Relaxed point defects in La2Pt2O7 (Fd-3m)

Each is one defect in a periodic cell, named by the atoms that it adds and removes. Nearby atoms may have rearranged, and its site needn't be the most stable one. Unless it was free, the lattice is the bulk crystal's, which may come from another functional.

N in place of one O atom (La16NO55Pt16, charge +1), loosely relaxed in r2SCAN:
88
Lattice="0 10.5408 0 -10.5408 0 0 0 0 10.5408" pbc="T T T"
Pt -5.274 5.266 0
Pt -7.908 2.569 0.066
O -6.589 3.947 0.884
O -1.313 9.213 0.861
N -7.134 1.319 1.313
O -3.961 1.315 1.314
O -0.875 1.317 1.313
O -9.23 3.478 1.321
O -3.948 4.417 1.317
O -9.224 6.591 1.314
O -6.128 6.589 1.316
O -1.771 6.59 1.315
O -3.947 8.765 1.313
O -9.226 9.709 1.306
O -1.318 3.96 1.78
O -6.587 9.231 1.756
Pt -7.898 0.067 2.568
Pt -0.014 2.635 2.632
La -7.904 5.283 2.642
Pt -2.634 5.276 2.631
La -10.533 7.906 2.647
Pt -5.273 7.909 2.633
La -2.63 10.533 2.639
La -5.224 2.663 2.664
O -9.226 1.327 3.465
O -3.962 6.588 3.483
O -6.584 0.876 3.944
O -9.689 3.952 3.949
O -6.592 7.047 3.949
O -8.724 9.24 3.936
O -1.314 1.774 3.96
O -6.588 3.953 3.952
O -3.487 3.961 3.96
O -1.318 6.128 3.95
O -4.413 9.225 3.951
O -1.311 9.222 3.951
O -3.945 1.319 4.407
O -9.226 6.589 4.404
Pt -5.271 0.002 5.269
La -7.902 2.646 5.281
Pt -2.633 2.636 5.274
La -5.284 5.279 5.279
Pt -0.002 5.27 5.269
Pt -7.909 7.912 5.262
La -2.632 7.908 5.264
La -10.535 10.528 5.267
O -1.319 3.953 6.135
O -6.591 9.225 6.126
O -9.225 1.317 6.585
O -6.13 1.317 6.587
O -1.772 1.319 6.584
O -3.963 3.491 6.59
O -9.226 4.412 6.588
O -7.049 6.587 6.586
O -3.95 6.59 6.585
O -0.862 6.586 6.587
O -9.227 8.768 6.584
O -3.961 9.687 6.586
O -1.319 9.224 7.046
O -6.592 3.949 7.053
Pt -2.635 0.002 7.898
La -10.534 2.649 7.9
Pt -5.276 2.635 7.91
Pt -7.909 5.262 7.912
La -2.637 5.265 7.906
La -5.286 7.898 7.896
Pt -0.004 7.904 7.902
La -7.903 10.528 7.891
O -3.95 1.316 8.756
O -9.228 6.585 8.76
O -1.318 0.854 9.214
O -6.593 1.75 9.227
O -8.73 3.936 9.239
O -4.414 3.95 9.225
O -1.311 3.952 9.223
O -6.592 6.121 9.225
O -1.32 7.039 9.221
O -9.688 9.224 9.221
O -6.589 9.222 9.221
O -3.485 9.213 9.214
O -9.231 1.312 9.696
O -3.962 6.584 9.679
La -2.635 2.641 10.532
La -10.534 5.274 10.526
La -7.901 7.893 10.524
Pt -2.634 7.899 10.539
La -5.226 10.508 10.507
Pt -0.014 10.539 10.536

N in place of one O atom (La16NO55Pt16, atomic moments summing to 0.8 μB), loosely relaxed in r2SCAN:
88
Lattice="0 10.5408 0 -10.5408 0 0 0 0 10.5408" pbc="T T T"
Pt -7.908 2.591 0.042
Pt -5.274 5.264 0.001
O -6.585 3.946 0.89
O -1.317 9.215 0.863
N -7.102 1.318 1.314
O -3.946 1.315 1.314
O -0.866 1.317 1.316
O -9.235 3.484 1.319
O -3.944 4.416 1.312
O -9.219 6.589 1.313
O -6.129 6.588 1.315
O -1.768 6.589 1.316
O -3.944 8.767 1.318
O -9.234 9.696 1.312
O -1.319 3.961 1.776
O -6.586 9.232 1.751
Pt -7.909 0.046 2.588
Pt -0.012 2.64 2.638
La -7.902 5.272 2.634
Pt -2.634 5.278 2.634
La -10.526 7.907 2.646
Pt -5.275 7.911 2.63
La -2.625 10.534 2.64
La -5.223 2.657 2.653
O -9.235 1.322 3.477
O -3.962 6.591 3.49
O -6.585 0.884 3.943
O -6.586 3.95 3.95
O -6.596 7.046 3.944
O -4.415 9.226 3.948
O -1.319 1.772 3.96
O -9.686 3.953 3.951
O -3.494 3.962 3.961
O -1.319 6.135 3.953
O -8.77 9.216 3.959
O -1.316 9.218 3.954
O -3.945 1.314 4.407
O -9.221 6.579 4.405
Pt -5.275 0.001 5.263
La -7.902 2.636 5.269
Pt -2.635 2.634 5.277
La -5.285 5.276 5.274
Pt -0.003 5.271 5.269
Pt -7.912 7.904 5.269
La -2.637 7.908 5.265
La -10.529 10.528 5.265
O -1.32 3.955 6.14
O -6.596 9.229 6.13
O -9.219 1.317 6.586
O -6.129 1.316 6.586
O -1.767 1.317 6.586
O -3.963 3.499 6.589
O -9.222 4.414 6.578
O -7.03 6.587 6.585
O -3.952 6.589 6.584
O -0.861 6.588 6.586
O -9.221 8.767 6.595
O -3.961 9.683 6.583
O -1.319 9.222 7.039
O -6.596 3.945 7.05
Pt -2.633 -0.001 7.896
La -10.528 2.649 7.905
Pt -5.275 2.631 7.909
Pt -7.912 5.27 7.903
La -2.639 5.268 7.906
La -5.285 7.899 7.897
Pt -0.004 7.906 7.904
La -7.9 10.536 7.906
O -3.944 1.32 8.757
O -9.222 6.596 8.758
O -1.318 0.858 9.214
O -6.586 1.746 9.228
O -4.415 3.949 9.224
O -8.773 3.961 9.214
O -1.318 3.954 9.219
O -6.595 6.124 9.227
O -1.32 7.034 9.219
O -9.686 9.224 9.222
O -6.585 9.221 9.223
O -3.493 9.213 9.212
O -9.234 1.315 9.689
O -3.962 6.584 9.675
La -2.628 2.64 10.534
La -10.529 5.269 10.525
La -7.901 7.906 10.535
Pt -2.633 7.897 10.539
La -5.227 10.517 10.513
Pt -0.01 10.537 10.535

N in place of one O atom (La32NO111Pt32, charge -1), relaxed in r2SCAN:
176
Lattice="-10.5408 0 10.5408 0 10.5408 10.5408 -10.5408 10.5408 0" pbc="T T T"
La -2.636 2.634 0.002
O -0.869 1.318 1.317
O -3.959 4.406 1.319
O -6.136 6.582 1.321
O -9.235 9.69 1.318
La -2.636 0.002 2.634
La -5.271 2.637 2.637
Pt -0.008 2.637 2.637
La -7.91 5.274 2.635
Pt -2.641 5.272 2.635
Pt -5.279 7.905 2.636
La -10.524 7.92 2.651
O -3.959 6.587 3.504
O -9.234 11.859 3.483
O -6.594 3.952 3.951
O -3.503 3.951 3.951
O -6.604 7.047 3.951
O -11.874 9.224 3.954
O -8.816 9.188 3.989
O -11.866 12.313 3.957
O -3.959 1.319 4.409
O -9.223 6.568 4.415
La -7.91 2.635 5.274
Pt -2.641 2.635 5.272
La -5.281 5.275 5.274
Pt -0.004 5.271 5.271
Pt -7.923 7.896 5.281
La -2.641 7.908 5.269
La -10.524 10.527 5.258
Pt -5.279 10.541 5.272
O -6.604 9.226 6.132
O -11.863 14.495 6.132
O -6.136 1.321 6.582
O -3.959 3.501 6.587
O -9.223 4.411 6.568
O -11.407 6.589 6.588
O -7.014 6.589 6.589
O -3.951 6.588 6.588
O -0.866 6.589 6.588
O -9.223 8.76 6.609
O -14.498 9.678 6.586
O -3.958 9.67 6.59
O -12.317 11.862 6.588
O -9.227 11.859 6.588
O -6.136 11.857 6.594
O -9.228 14.947 6.588
O -6.604 3.951 7.044
O -11.864 9.225 7.039
Pt -5.279 2.637 7.905
La -10.524 2.651 7.919
Pt -7.923 5.281 7.896
La -2.641 5.269 7.908
La -15.812 7.911 7.911
Pt -10.551 7.909 7.909
La -5.282 7.902 7.902
Pt -0.004 7.906 7.906
Pt -13.179 10.542 7.904
La -7.91 10.542 7.903
Pt -2.64 10.542 7.905
La -18.448 10.552 7.921
La -10.547 13.176 7.9
Pt -5.276 13.177 7.907
Pt -7.91 15.812 7.906
O -9.223 6.609 8.763
O -14.492 11.866 8.764
O -3.959 11.858 8.768
O -9.227 17.129 8.768
O -11.874 3.955 9.223
O -8.816 3.989 9.188
O -6.604 6.137 9.226
O -11.864 7.043 9.225
O -17.137 9.215 9.214
O -14.034 9.213 9.212
O -9.687 9.226 9.226
O -6.594 9.226 9.225
O -3.503 9.226 9.226
O -11.86 11.406 9.22
O -17.141 12.307 9.205
O -6.592 12.317 9.226
O -14.959 14.495 9.223
O -11.858 14.496 9.223
O -8.773 14.494 9.224
O -11.863 17.589 9.223
O -9.235 1.319 9.694
O -14.498 6.586 9.682
O -3.959 6.59 9.674
O -9.229 11.86 9.68
La -10.524 5.258 10.527
Pt -5.279 5.272 10.54
Pt -13.179 7.905 10.541
La -7.91 7.903 10.542
Pt -2.64 7.905 10.542
Pt -10.546 10.542 10.542
La -5.271 10.539 10.539
Pt -0.008 10.539 10.539
La -13.186 13.175 10.542
Pt -7.911 13.177 10.541
La -10.547 15.818 10.543
Pt -5.276 15.81 10.541
La -18.446 7.92 10.551
La -15.838 10.557 10.557
Pt -18.443 13.141 10.576
O -11.86 9.221 11.402
O -17.141 14.513 11.413
O -6.592 14.491 11.403
O -11.865 19.761 11.408
O -9.234 3.481 11.859
O -12.317 6.589 11.861
O -9.227 6.587 11.859
O -6.136 6.595 11.856
O -14.492 8.761 11.866
O -3.959 8.765 11.858
O -9.229 9.676 11.86
N -17.543 11.859 11.86
O -14.472 11.858 11.859
O -11.406 11.859 11.858
O -7.049 11.859 11.859
O -3.959 11.858 11.858
O -9.229 14.036 11.857
O -14.492 14.951 11.851
O -12.317 17.13 11.856
O -9.226 17.13 11.858
O -11.866 3.957 12.309
O -17.142 9.204 12.304
O -6.592 9.226 12.314
O -11.86 14.497 12.315
Pt -18.445 10.576 13.141
La -10.548 7.901 13.175
Pt -5.276 7.907 13.176
La -13.186 10.542 13.176
Pt -7.911 10.541 13.177
La -15.837 13.161 13.161
Pt -10.546 13.176 13.176
La -18.449 15.797 13.167
Pt -13.179 15.814 13.176
O -9.229 11.858 14.038
O -14.498 17.132 14.036
O -11.863 6.135 14.494
O -14.959 9.223 14.495
O -11.858 9.223 14.495
O -8.773 9.224 14.494
O -17.141 11.417 14.513
O -6.592 11.407 14.491
O -11.86 12.318 14.497
O -20.225 14.494 14.494
O -17.137 14.505 14.503
O -14.034 14.506 14.505
O -9.686 14.492 14.492
O -11.864 16.682 14.493
O -17.135 17.588 14.492
O -14.954 19.765 14.493
O -9.228 6.589 14.95
O -14.492 11.852 14.955
Pt -7.91 7.906 15.812
La -10.547 10.542 15.817
Pt -5.276 10.541 15.81
La -18.449 13.167 15.797
Pt -13.179 13.176 15.813
La -15.812 15.808 15.807
Pt -10.55 15.809 15.809
La -13.182 18.445 15.813
O -11.864 14.493 16.678
O -17.134 19.766 16.673
O -9.228 8.765 17.129
O -12.317 11.856 17.129
O -9.227 11.858 17.13
O -14.498 14.033 17.131
O -17.588 17.13 17.129
O -14.5 17.129 17.129
O -11.863 9.223 17.586
O -17.135 14.493 17.584
La -13.183 15.813 18.445
O -11.866 11.412 19.76
O -14.954 14.493 19.765
O -17.134 16.677 19.766
O -20.224 19.764 19.764
